Relaxed structures: ZrNi5

A uniaxial stress strained ZrNi5 along [010]. Positive strain is tensile. The atoms and the rest of the lattice relaxed, so that the only stress is the imposed one.

ZrNi5 (Cmmm), relaxed in AM05 (VASP):
{"group": "Cmmm", "cell": {"a": 3.648, "b": 10.669, "c": 3.654}, "sites": [["Ni", "2c", 0, 0.5, 0.5], ["Ni", "4i", 0, 0.3277, 0], ["Ni", "4j", 0, 0.1752, 0.5], ["Zr", "2a", 0, 0, 0]]}

ZrNi5 (Cmmm), relaxed in OFR2 (VASP):
{"group": "Cmmm", "cell": {"a": 3.655, "b": 10.697, "c": 3.662}, "sites": [["Ni", "2c", 0, 0.5, 0.5], ["Ni", "4i", 0, 0.3276, 0], ["Ni", "4j", 0, 0.1757, 0.5], ["Zr", "2a", 0, 0, 0]]}

ZrNi5 (Cmmm), relaxed in r2SCAN+SOC (our DFT code):
{"group": "Cmmm", "cell": {"a": 3.664, "b": 10.718, "c": 3.677}, "sites": [["Ni", "2c", 0, 0.5, 0.5], ["Ni", "4i", 0, 0.3274, 0], ["Ni", "4j", 0, 0.1757, 0.5], ["Zr", "2a", 0, 0, 0]]}

ZrNi5 (Cmmm), relaxed in HISS (our DFT code):
{"group": "Cmmm", "cell": {"a": 3.669, "b": 10.593, "c": 3.662}, "sites": [["Ni", "2c", 0, 0.5, 0.5], ["Ni", "4i", 0, 0.3291, 0], ["Ni", "4j", 0, 0.174, 0.5], ["Zr", "2a", 0, 0, 0]]}

ZrNi5 (Cmmm), relaxed in LDA (SIESTA):
{"group": "Cmmm", "cell": {"a": 3.619, "b": 10.548, "c": 3.628}, "sites": [["Ni", "2c", 0, 0.5, 0.5], ["Ni", "4i", 0, 0.3279, 0], ["Ni", "4j", 0, 0.1755, 0.5], ["Zr", "2a", 0, 0, 0]]}

ZrNi5 (Cmmm), -0.8% uniaxial strain along [010], relaxed in r2SCAN (our DFT code):
{"group": "Cmmm", "cell": {"a": 3.678, "b": 10.627, "c": 3.689}, "sites": [["Ni", "2c", 0, 0.5, 0.5], ["Ni", "4i", 0, 0.3273, 0], ["Ni", "4j", 0, 0.1759, 0.5], ["Zr", "2a", 0, 0, 0]]}

ZrNi5 (Cmmm), -0.8% uniaxial strain along [010], relaxed in PBEsol (our DFT code):
{"group": "Cmmm", "cell": {"a": 3.661, "b": 10.603, "c": 3.668}, "sites": [["Ni", "2c", 0, 0.5, 0.5], ["Ni", "4i", 0, 0.3277, 0], ["Ni", "4j", 0, 0.1753, 0.5], ["Zr", "2a", 0, 0, 0]]}

ZrNi5 (Cmmm), -0.8% uniaxial strain along [010], relaxed in r2SCAN+SOC (our DFT code):
{"group": "Cmmm", "cell": {"a": 3.676, "b": 10.632, "c": 3.689}, "sites": [["Ni", "2c", 0, 0.5, 0.5], ["Ni", "4i", 0, 0.3272, 0], ["Ni", "4j", 0, 0.1758, 0.5], ["Zr", "2a", 0, 0, 0]]}

ZrNi5 (Cmmm), -0.8% uniaxial strain along [010], relaxed in HISS (our DFT code):
{"group": "Cmmm", "cell": {"a": 3.681, "b": 10.508, "c": 3.673}, "sites": [["Ni", "2c", 0, 0.5, 0.5], ["Ni", "4i", 0, 0.329, 0], ["Ni", "4j", 0, 0.174, 0.5], ["Zr", "2a", 0, 0, 0]]}

ZrNi5 (Cmmm), -0.8% uniaxial strain along [010], relaxed in HSE06 (our DFT code):
{"group": "Cmmm", "cell": {"a": 3.688, "b": 10.573, "c": 3.685}, "sites": [["Ni", "2c", 0, 0.5, 0.5], ["Ni", "4i", 0, 0.3288, 0], ["Ni", "4j", 0, 0.1742, 0.5], ["Zr", "2a", 0, 0, 0]]}

ZrNi5 (Cmmm), +0.8% uniaxial strain along [010], relaxed in r2SCAN (our DFT code):
{"group": "Cmmm", "cell": {"a": 3.654, "b": 10.798, "c": 3.666}, "sites": [["Ni", "2c", 0, 0.5, 0.5], ["Ni", "4i", 0, 0.3275, 0], ["Ni", "4j", 0, 0.1757, 0.5], ["Zr", "2a", 0, 0, 0]]}

ZrNi5 (Cmmm), +0.8% uniaxial strain along [010], relaxed in PBEsol (our DFT code):
{"group": "Cmmm", "cell": {"a": 3.638, "b": 10.774, "c": 3.645}, "sites": [["Ni", "2c", 0, 0.5, 0.5], ["Ni", "4i", 0, 0.3279, 0], ["Ni", "4j", 0, 0.1752, 0.5], ["Zr", "2a", 0, 0, 0]]}

ZrNi5 (Cmmm), +0.8% uniaxial strain along [010], relaxed in r2SCAN+SOC (our DFT code):
{"group": "Cmmm", "cell": {"a": 3.652, "b": 10.803, "c": 3.666}, "sites": [["Ni", "2c", 0, 0.5, 0.5], ["Ni", "4i", 0, 0.3275, 0], ["Ni", "4j", 0, 0.1757, 0.5], ["Zr", "2a", 0, 0, 0]]}

ZrNi5 (Cmmm), +0.8% uniaxial strain along [010], relaxed in HISS (our DFT code):
{"group": "Cmmm", "cell": {"a": 3.657, "b": 10.677, "c": 3.652}, "sites": [["Ni", "2c", 0, 0.5, 0.5], ["Ni", "4i", 0, 0.3293, 0], ["Ni", "4j", 0, 0.174, 0.5], ["Zr", "2a", 0, 0, 0]]}

ZrNi5 (Cmmm), +0.8% uniaxial strain along [010], relaxed in HSE06 (our DFT code):
{"group": "Cmmm", "cell": {"a": 3.665, "b": 10.743, "c": 3.664}, "sites": [["Ni", "2c", 0, 0.5, 0.5], ["Ni", "4i", 0, 0.3291, 0], ["Ni", "4j", 0, 0.1741, 0.5], ["Zr", "2a", 0, 0, 0]]}

ZrNi5 (Cmmm), +1.6% uniaxial strain along [010], relaxed in r2SCAN (our DFT code):
{"group": "Cmmm", "cell": {"a": 3.643, "b": 10.884, "c": 3.655}, "sites": [["Ni", "2c", 0, 0.5, 0.5], ["Ni", "4i", 0, 0.3277, 0], ["Ni", "4j", 0, 0.1757, 0.5], ["Zr", "2a", 0, 0, 0]]}

ZrNi5 (Cmmm), +1.6% uniaxial strain along [010], relaxed in PBEsol (our DFT code):
{"group": "Cmmm", "cell": {"a": 3.627, "b": 10.86, "c": 3.634}, "sites": [["Ni", "2c", 0, 0.5, 0.5], ["Ni", "4i", 0, 0.328, 0], ["Ni", "4j", 0, 0.1752, 0.5], ["Zr", "2a", 0, 0, 0]]}

ZrNi5 (Cmmm), +1.6% uniaxial strain along [010], relaxed in AM05 (VASP):
{"group": "Cmmm", "cell": {"a": 3.626, "b": 10.839, "c": 3.632}, "sites": [["Ni", "2c", 0, 0.5, 0.5], ["Ni", "4i", 0, 0.3279, 0], ["Ni", "4j", 0, 0.1751, 0.5], ["Zr", "2a", 0, 0, 0]]}

ZrNi5 (Cmmm), +1.6% uniaxial strain along [010], relaxed in OFR2 (VASP):
{"group": "Cmmm", "cell": {"a": 3.632, "b": 10.867, "c": 3.641}, "sites": [["Ni", "2c", 0, 0.5, 0.5], ["Ni", "4i", 0, 0.3278, 0], ["Ni", "4j", 0, 0.1755, 0.5], ["Zr", "2a", 0, 0, 0]]}

ZrNi5 (Cmmm), +1.6% uniaxial strain along [010], relaxed in r2SCAN+SOC (our DFT code):
{"group": "Cmmm", "cell": {"a": 3.641, "b": 10.889, "c": 3.655}, "sites": [["Ni", "2c", 0, 0.5, 0.5], ["Ni", "4i", 0, 0.3276, 0], ["Ni", "4j", 0, 0.1756, 0.5], ["Zr", "2a", 0, 0, 0]]}

ZrNi5 (Cmmm), +1.6% uniaxial strain along [010], relaxed in HISS (our DFT code):
{"group": "Cmmm", "cell": {"a": 3.646, "b": 10.762, "c": 3.642}, "sites": [["Ni", "2c", 0, 0.5, 0.5], ["Ni", "4i", 0, 0.3294, 0], ["Ni", "4j", 0, 0.1739, 0.5], ["Zr", "2a", 0, 0, 0]]}

ZrNi5 (Cmmm), +1.6% uniaxial strain along [010], relaxed in HSE06 (our DFT code):
{"group": "Cmmm", "cell": {"a": 3.654, "b": 10.829, "c": 3.654}, "sites": [["Ni", "2c", 0, 0.5, 0.5], ["Ni", "4i", 0, 0.3292, 0], ["Ni", "4j", 0, 0.1741, 0.5], ["Zr", "2a", 0, 0, 0]]}

ZrNi5 (Cmmm), +1.6% uniaxial strain along [010], relaxed in LDA (SIESTA):
{"group": "Cmmm", "cell": {"a": 3.596, "b": 10.717, "c": 3.605}, "sites": [["Ni", "2c", 0, 0.5, 0.5], ["Ni", "4i", 0, 0.3281, 0], ["Ni", "4j", 0, 0.1754, 0.5], ["Zr", "2a", 0, 0, 0]]}

ZrNi5 (Cmmm), +1.6% uniaxial strain along [010], other dimensions held, relaxed in r2SCAN (our DFT code):
{"group": "Cmmm", "cell": {"a": 3.666, "b": 10.884, "c": 3.677}, "sites": [["Ni", "2c", 0, 0.5, 0.5], ["Ni", "4i", 0, 0.3276, 0], ["Ni", "4j", 0, 0.1758, 0.5], ["Zr", "2a", 0, 0, 0]]}

ZrNi5 (Cmmm), +1.6% uniaxial strain along [010], other dimensions held, relaxed in PBEsol (our DFT code):
{"group": "Cmmm", "cell": {"a": 3.649, "b": 10.86, "c": 3.656}, "sites": [["Ni", "2c", 0, 0.5, 0.5], ["Ni", "4i", 0, 0.328, 0], ["Ni", "4j", 0, 0.1753, 0.5], ["Zr", "2a", 0, 0, 0]]}

ZrNi5 (Cmmm), +1.6% uniaxial strain along [010], other dimensions held, relaxed in r2SCAN+SOC (our DFT code):
{"group": "Cmmm", "cell": {"a": 3.664, "b": 10.889, "c": 3.677}, "sites": [["Ni", "2c", 0, 0.5, 0.5], ["Ni", "4i", 0, 0.3275, 0], ["Ni", "4j", 0, 0.1757, 0.5], ["Zr", "2a", 0, 0, 0]]}

ZrNi5 (Cmmm), +1.6% uniaxial strain along [010], other dimensions held, relaxed in HISS (our DFT code):
{"group": "Cmmm", "cell": {"a": 3.668, "b": 10.762, "c": 3.663}, "sites": [["Ni", "2c", 0, 0.5, 0.5], ["Ni", "4i", 0, 0.3295, 0], ["Ni", "4j", 0, 0.1739, 0.5], ["Zr", "2a", 0, 0, 0]]}

ZrNi5 (Cmmm), +1.6% uniaxial strain along [010], other dimensions held, relaxed in HSE06 (our DFT code):
{"group": "Cmmm", "cell": {"a": 3.676, "b": 10.829, "c": 3.674}, "sites": [["Ni", "2c", 0, 0.5, 0.5], ["Ni", "4i", 0, 0.3292, 0], ["Ni", "4j", 0, 0.1741, 0.5], ["Zr", "2a", 0, 0, 0]]}
